Relaxed structures: In0.125Ga0.875Sb/AlAs0.3125Sb0.6875 on In0.8125Ga0.1875As(001)

Each layer is strained to the substrate's lattice, and an alloy is one quasirandom cell.

Bulk In0.125Ga0.875Sb, strained in its (001) plane (14 Ga, 2 In and 16 Sb atoms), relaxed in r2SCAN+rVV10:
32
Lattice="8.4924 0 0 0 8.4924 0 0 0 12.6125" pbc="T T T"
Ga 0.023 4.263 0.755
Ga 4.227 4.26 0.763
In 0.022 8.483 0.767
Ga 4.219 8.479 0.769
Sb 6.374 4.329 2.274
Sb 2.123 4.247 2.365
Sb 6.28 8.403 2.365
Sb 2.206 0.005 2.456
Ga 2.14 2.147 3.974
In 6.36 2.145 3.963
Ga 2.137 6.35 3.967
Ga 6.355 6.343 3.961
Sb 4.248 6.351 5.538
Sb 8.491 6.367 5.517
Sb 0.085 2.125 5.604
Sb 4.167 2.133 5.624
Ga 0.014 4.266 7.12
Ga 4.235 4.264 7.118
Ga 0.013 8.472 7.119
Ga 4.233 8.469 7.119
Sb 6.355 4.248 8.651
Sb 2.139 4.262 8.67
Sb 2.125 8.478 8.691
Sb 6.368 8.491 8.672
Ga 2.143 2.138 10.221
Ga 6.348 2.137 10.224
Ga 2.142 6.356 10.223
Ga 6.345 6.356 10.223
Sb 0.002 2.208 11.738
Sb 0.01 6.29 11.718
Sb 4.243 2.122 11.825
Sb 4.228 6.371 11.805

A superlattice of the two layers (24 Al, 9 As, 20 Ga, 4 In and 39 Sb atoms), relaxed in r2SCAN:
96
Lattice="8.4924 0 0 0 8.4924 0 0 0 36.9505" pbc="T T T"
Ga 0.052 4.284 0.664
In 0.023 8.474 0.718
Ga 4.197 4.371 0.757
Ga 4.211 8.375 0.816
Sb 6.393 4.359 2.209
Sb 2.102 4.274 2.355
Sb 6.301 8.377 2.359
Sb 2.178 8.473 2.461
Ga 2.139 2.15 3.944
In 6.359 2.164 3.9
Ga 2.108 6.347 3.986
Ga 6.386 6.327 3.956
Sb 4.253 6.346 5.515
Sb 8.486 6.359 5.548
Sb 0.076 2.129 5.572
Sb 4.175 2.136 5.589
Ga 0.012 4.25 7.123
Ga 4.236 4.26 7.103
Ga 0.01 8.485 7.113
Ga 4.237 8.471 7.098
Sb 6.351 4.242 8.648
Sb 6.365 0.001 8.666
Sb 2.142 4.254 8.664
Sb 2.128 8.481 8.684
Ga 2.144 2.138 10.225
Ga 6.347 2.136 10.223
Ga 2.142 6.351 10.222
Ga 6.347 6.354 10.219
Sb 8.491 2.211 11.744
Sb 0.008 6.285 11.726
Sb 4.247 2.126 11.824
Sb 4.234 6.364 11.808
Ga 0.01 4.261 13.391
Ga 4.243 4.254 13.391
In 0.024 8.484 13.386
Ga 4.219 8.483 13.372
Sb 6.369 4.316 14.945
Sb 2.131 4.239 14.978
Sb 6.271 8.412 14.973
Sb 2.218 0.008 15.061
Ga 2.149 2.141 16.592
In 6.354 2.11 16.635
Ga 2.16 6.349 16.56
Ga 6.334 6.374 16.591
Sb 0.018 6.401 18.087
Sb 0.113 2.087 18.245
Sb 4.228 6.372 18.192
Sb 4.141 2.106 18.294
Al 0.023 4.297 19.673
Al 4.227 4.264 19.777
Al 0.118 8.431 19.805
Al 4.121 8.46 19.858
Sb 2.087 4.285 21.304
Sb 6.408 4.273 21.267
As 2.094 8.438 21.319
Sb 6.39 8.462 21.298
Al 2.019 2.022 22.702
Al 6.496 2.139 22.813
Al 2.108 6.454 22.831
Al 6.381 6.35 22.909
As 0.048 2.127 24.217
Sb 4.221 2.13 24.192
As 0.029 6.365 24.231
As 4.215 6.357 24.213
Al 0.011 8.491 25.545
Al 0.104 4.253 25.616
Al 4.243 8.388 25.616
Al 4.135 4.343 25.686
As 2.102 4.267 27.118
Sb 6.382 4.261 27.142
Sb 2.106 8.484 27.142
Sb 6.392 8.48 27.13
Al 2.118 2.239 28.578
Al 2.104 6.265 28.599
Al 6.371 2.108 28.701
Al 6.387 6.388 28.726
Sb 0.04 2.121 30.234
Sb 4.202 2.11 30.217
Sb 0.045 6.375 30.242
Sb 4.203 6.386 30.225
Al 4.246 4.243 31.757
Al 8.491 4.257 31.786
Al 0.129 8.483 31.842
Al 4.111 0.007 31.857
Sb 2.135 4.252 33.321
Sb 6.356 4.267 33.335
Sb 6.379 8.483 33.307
As 2.106 8.483 33.352
Al 2.047 2.038 34.777
Al 2.134 6.449 34.815
Al 6.463 2.127 34.864
Al 6.348 6.378 34.927
As 0.034 2.201 36.211
As 0.036 6.304 36.155
Sb 4.229 2.099 36.312
As 4.199 6.403 36.256
